Relaxed structures from a DFT study of CH3CH2CHC adsorbed on Al/Sc-terminated Al3Sc(111)

They can include metastable forms and reference structures, such as a clean host or a free molecule. Learned potentials proposed many of the starting structures, and made any amorphous part.

A slab (Al48C4H6Sc16), relaxed in rev-vdW-DF2 with the first 32 atoms held:
74
Lattice="11.5808 0 0 -5.7904 10.0292 0 0 0 25" pbc="T T F"
Sc 0 0 6
Al 2.895 0 6
Sc 5.79 0 6
Al 8.686 0 6
Al -1.448 2.507 6
Al 1.448 2.507 6
Al 4.343 2.507 6
Al 7.238 2.507 6
Sc -2.895 5.015 6
Al 0 5.015 6
Sc 2.895 5.015 6
Al 5.79 5.015 6
Al -4.343 7.522 6
Al -1.448 7.522 6
Al 1.448 7.522 6
Al 4.343 7.522 6
Al 1.448 0.836 8.364
Al 4.343 0.836 8.364
Al 7.238 0.836 8.364
Al 10.133 0.836 8.364
Sc 0 3.343 8.364
Al 2.895 3.343 8.364
Sc 5.79 3.343 8.364
Al 8.686 3.343 8.364
Al -1.448 5.85 8.364
Al 1.448 5.85 8.364
Al 4.343 5.85 8.364
Al 7.238 5.85 8.364
Sc -2.895 8.358 8.364
Al 0 8.358 8.364
Sc 2.895 8.358 8.364
Al 5.79 8.358 8.364
Sc 2.9 1.665 10.701
Al -1.447 4.165 10.733
Sc -0.008 6.689 10.732
Sc 5.798 6.685 10.704
Al 1.459 9.197 10.733
Al 0.002 1.696 10.764
Al 5.782 1.716 10.768
Sc 8.685 1.671 10.762
Al 1.404 4.169 10.809
Al 4.348 4.177 10.776
Al 7.195 4.163 10.769
Al -2.899 6.713 10.758
Al 2.882 6.727 10.806
Al -4.307 9.172 10.756
Al -1.474 9.182 10.757
Al 4.32 9.175 10.767
Sc 5.792 0.01 13.041
Sc 8.676 5.007 13.042
Sc -5.775 10.02 13.045
Sc 2.868 5.032 13.13
Al 1.46 2.437 13.178
Al -4.309 7.534 13.245
Al -1.473 7.538 13.182
Al 4.412 7.541 13.195
Al -2.889 9.997 13.247
Al -1.411 2.524 13.262
Al 4.367 2.52 13.254
Al 7.215 2.52 13.277
Al -0.062 4.941 13.275
Al 5.789 4.989 13.265
Al 1.479 7.604 13.258
Al 2.899 9.985 13.266
C 1.304 5.93 14.449
C 1.688 5.75 15.734
H 0.616 3.93 16.086
H 2.333 6.502 16.222
H 3.071 3.373 16.31
C 1.299 4.607 16.626
C 2.52 3.836 17.145
H 0.739 5.019 17.486
H 3.216 4.502 17.678
H 2.213 3.037 17.834

A slab (Al48C4H6Sc16), relaxed in rev-vdW-DF2 with the first 32 atoms held:
74
Lattice="11.5808 0 0 -5.7904 10.0292 0 0 0 25" pbc="T T F"
Sc 0 0 6
Al 2.895 0 6
Sc 5.79 0 6
Al 8.686 0 6
Al -1.448 2.507 6
Al 1.448 2.507 6
Al 4.343 2.507 6
Al 7.238 2.507 6
Sc -2.895 5.015 6
Al 0 5.015 6
Sc 2.895 5.015 6
Al 5.79 5.015 6
Al -4.343 7.522 6
Al -1.448 7.522 6
Al 1.448 7.522 6
Al 4.343 7.522 6
Al 1.448 0.836 8.364
Al 4.343 0.836 8.364
Al 7.238 0.836 8.364
Al 10.133 0.836 8.364
Sc 0 3.343 8.364
Al 2.895 3.343 8.364
Sc 5.79 3.343 8.364
Al 8.686 3.343 8.364
Al -1.448 5.85 8.364
Al 1.448 5.85 8.364
Al 4.343 5.85 8.364
Al 7.238 5.85 8.364
Sc -2.895 8.358 8.364
Al 0 8.358 8.364
Sc 2.895 8.358 8.364
Al 5.79 8.358 8.364
Sc 2.884 1.672 10.714
Al -1.437 4.184 10.74
Al -2.888 6.707 10.749
Sc 0.004 6.693 10.724
Al -0.002 1.698 10.756
Al 5.77 1.7 10.758
Sc 8.675 1.687 10.751
Al 1.396 4.16 10.775
Al 4.35 4.157 10.755
Al 7.188 4.156 10.765
Al 2.9 6.716 10.772
Sc 5.795 6.676 10.75
Al -4.325 9.185 10.754
Al -1.492 9.167 10.772
Al 1.469 9.19 10.77
Al 4.308 9.177 10.777
Sc -0.017 10.011 13.05
Sc 0.004 0.004 13.056
Al -1.344 2.523 13.125
Sc 2.873 5.011 13.051
Sc 8.637 4.992 13.081
Al -4.287 7.606 13.143
Al 4.342 2.514 13.193
Al 7.235 2.393 13.274
Al 1.441 2.512 13.266
Al -0.009 4.997 13.26
Al 5.695 5.06 13.26
Al -1.465 7.526 13.277
Al 1.447 7.529 13.275
Al 4.312 7.525 13.279
Al -2.896 10.018 13.254
Al 2.873 9.987 13.268
C 7.089 4.091 14.415
C 7.491 4.33 15.688
H 8.551 2.494 15.985
H 7.183 5.261 16.195
H -1.329 4.342 16.267
C 8.301 3.408 16.551
C -2.006 4.068 17.092
H 7.667 3.095 17.403
H -2.241 4.985 17.653
H -1.466 3.385 17.762

A slab (Al48C4H6Sc16), relaxed in rev-vdW-DF2 with the first 32 atoms held:
74
Lattice="11.5808 0 0 -5.7904 10.0292 0 0 0 25" pbc="T T F"
Sc 0 0 6
Al 2.895 0 6
Sc 5.79 0 6
Al 8.686 0 6
Al -1.448 2.507 6
Al 1.448 2.507 6
Al 4.343 2.507 6
Al 7.238 2.507 6
Sc -2.895 5.015 6
Al 0 5.015 6
Sc 2.895 5.015 6
Al 5.79 5.015 6
Al -4.343 7.522 6
Al -1.448 7.522 6
Al 1.448 7.522 6
Al 4.343 7.522 6
Al 1.448 0.836 8.364
Al 4.343 0.836 8.364
Al 7.238 0.836 8.364
Al 10.133 0.836 8.364
Sc 0 3.343 8.364
Al 2.895 3.343 8.364
Sc 5.79 3.343 8.364
Al 8.686 3.343 8.364
Al -1.448 5.85 8.364
Al 1.448 5.85 8.364
Al 4.343 5.85 8.364
Al 7.238 5.85 8.364
Sc -2.895 8.358 8.364
Al 0 8.358 8.364
Sc 2.895 8.358 8.364
Al 5.79 8.358 8.364
Sc 2.892 1.681 10.736
Sc 8.694 1.671 10.699
Al 4.355 4.187 10.732
Sc 0.005 6.678 10.703
Al -4.338 9.183 10.73
Al -0.003 1.701 10.756
Al 5.777 1.716 10.818
Al -1.411 4.158 10.755
Al 1.423 4.167 10.759
Al 7.22 4.166 10.76
Al -2.889 6.717 10.767
Al 2.888 6.732 10.768
Sc 5.791 6.689 10.761
Al -1.484 9.186 10.801
Al 1.452 9.19 10.781
Al 4.3 9.178 10.769
Sc -2.881 5.004 13.043
Sc 2.898 5.025 13.04
Sc 5.784 10.023 13.038
Sc 5.758 0.013 13.142
Al -1.417 2.517 13.245
Al 1.421 2.521 13.184
Al 7.303 2.529 13.164
Al 0.006 4.979 13.245
Al 5.792 4.973 13.248
Al -1.43 7.452 13.195
Al -2.942 9.966 13.222
Al 4.371 2.591 13.331
Al -4.3 7.542 13.267
Al 1.468 7.535 13.265
Al 4.321 7.535 13.275
Al 2.898 10.003 13.261
C 4.2 0.901 14.479
C 4.4 0.486 15.753
H 6.268 2.703 15.927
H -1.76 9.515 16.042
H 4.639 3.278 16.336
C 5.47 2.647 16.684
C 5.018 1.213 16.915
H 5.861 0.595 17.279
H 5.863 3.082 17.614
H 4.279 1.174 17.738

A slab (Al48C4H6Sc16), relaxed in rev-vdW-DF2 with the first 32 atoms held:
74
Lattice="11.5808 0 0 -5.7904 10.0292 0 0 0 25" pbc="T T F"
Sc 0 0 6
Al 2.895 0 6
Sc 5.79 0 6
Al 8.686 0 6
Al -1.448 2.507 6
Al 1.448 2.507 6
Al 4.343 2.507 6
Al 7.238 2.507 6
Sc -2.895 5.015 6
Al 0 5.015 6
Sc 2.895 5.015 6
Al 5.79 5.015 6
Al -4.343 7.522 6
Al -1.448 7.522 6
Al 1.448 7.522 6
Al 4.343 7.522 6
Al 1.448 0.836 8.364
Al 4.343 0.836 8.364
Al 7.238 0.836 8.364
Al 10.133 0.836 8.364
Sc 0 3.343 8.364
Al 2.895 3.343 8.364
Sc 5.79 3.343 8.364
Al 8.686 3.343 8.364
Al -1.448 5.85 8.364
Al 1.448 5.85 8.364
Al 4.343 5.85 8.364
Al 7.238 5.85 8.364
Sc -2.895 8.358 8.364
Al 0 8.358 8.364
Sc 2.895 8.358 8.364
Al 5.79 8.358 8.364
Sc 2.889 1.681 10.713
Sc 8.682 1.665 10.726
Al -1.447 4.166 10.742
Al 7.223 4.163 10.749
Sc -0.018 6.687 10.749
Sc 5.801 6.687 10.75
Al -0.01 1.726 10.776
Al 5.791 1.724 10.772
Al 1.424 4.167 10.755
Al 4.358 4.168 10.754
Al -2.901 6.74 10.764
Al 2.892 6.725 10.778
Al -4.321 9.198 10.755
Al -1.482 9.197 10.758
Al 1.462 9.177 10.77
Al 4.319 9.175 10.771
Sc 5.797 0.024 13.049
Sc -0.009 0.022 13.05
Al 0.038 4.917 13.123
Al 5.744 4.925 13.142
Sc 2.893 5.009 13.056
Sc -2.901 5.07 13.084
Al -2.902 10.026 13.192
Al -1.437 2.525 13.27
Al 1.44 2.51 13.264
Al 4.352 2.513 13.255
Al 7.224 2.52 13.277
Al 4.324 7.547 13.279
Al -1.351 7.581 13.267
Al 1.471 7.561 13.27
Al 7.147 7.583 13.257
Al 2.888 10.025 13.275
C -2.897 6.864 14.412
C -2.891 6.426 15.695
H -0.77 6.24 15.924
H 7.735 6.258 16.221
C -1.674 6.261 16.557
H -1.724 5.296 17.093
H -1.479 8.374 17.057
C -1.572 7.408 17.575
H -0.692 7.276 18.221
H -2.463 7.452 18.218

A slab (Al48C4H6Sc16), relaxed in rev-vdW-DF2 with the first 32 atoms held:
74
Lattice="11.5808 0 0 -5.7904 10.0292 0 0 0 25" pbc="T T F"
Sc 0 0 6
Al 2.895 0 6
Sc 5.79 0 6
Al 8.686 0 6
Al -1.448 2.507 6
Al 1.448 2.507 6
Al 4.343 2.507 6
Al 7.238 2.507 6
Sc -2.895 5.015 6
Al 0 5.015 6
Sc 2.895 5.015 6
Al 5.79 5.015 6
Al -4.343 7.522 6
Al -1.448 7.522 6
Al 1.448 7.522 6
Al 4.343 7.522 6
Al 1.448 0.836 8.364
Al 4.343 0.836 8.364
Al 7.238 0.836 8.364
Al 10.133 0.836 8.364
Sc 0 3.343 8.364
Al 2.895 3.343 8.364
Sc 5.79 3.343 8.364
Al 8.686 3.343 8.364
Al -1.448 5.85 8.364
Al 1.448 5.85 8.364
Al 4.343 5.85 8.364
Al 7.238 5.85 8.364
Sc -2.895 8.358 8.364
Al 0 8.358 8.364
Sc 2.895 8.358 8.364
Al 5.79 8.358 8.364
Sc 2.9 1.665 10.701
Al -1.447 4.165 10.732
Sc -0.008 6.689 10.732
Sc 5.798 6.685 10.704
Al 1.46 9.198 10.732
Al 0.003 1.697 10.764
Al 5.782 1.717 10.769
Sc 8.684 1.671 10.762
Al 1.405 4.169 10.809
Al 4.348 4.177 10.779
Al 7.195 4.163 10.769
Al -2.899 6.714 10.758
Al 2.883 6.727 10.807
Al -4.307 9.172 10.756
Al -1.474 9.182 10.757
Al 4.321 9.176 10.767
Sc 5.793 0.01 13.04
Sc 8.677 5.007 13.041
Sc -5.774 10.02 13.045
Sc 2.866 5.035 13.136
Al 1.463 2.436 13.182
Al -4.309 7.534 13.246
Al -1.472 7.538 13.182
Al 4.413 7.542 13.195
Al -2.888 9.996 13.246
Al -1.411 2.522 13.263
Al 4.366 2.52 13.262
Al 7.215 2.521 13.276
Al -0.059 4.936 13.262
Al 5.79 4.989 13.264
Al 1.485 7.607 13.252
Al 2.901 9.988 13.266
C 1.301 5.934 14.442
C 1.609 5.782 15.75
H 0.701 3.866 16.043
H 2.215 6.551 16.261
C 1.099 4.696 16.651
H -0.852 5.607 16.995
H 1.932 4.298 17.256
C 0.002 5.237 17.582
H 0.376 6.069 18.198
H -0.358 4.448 18.257
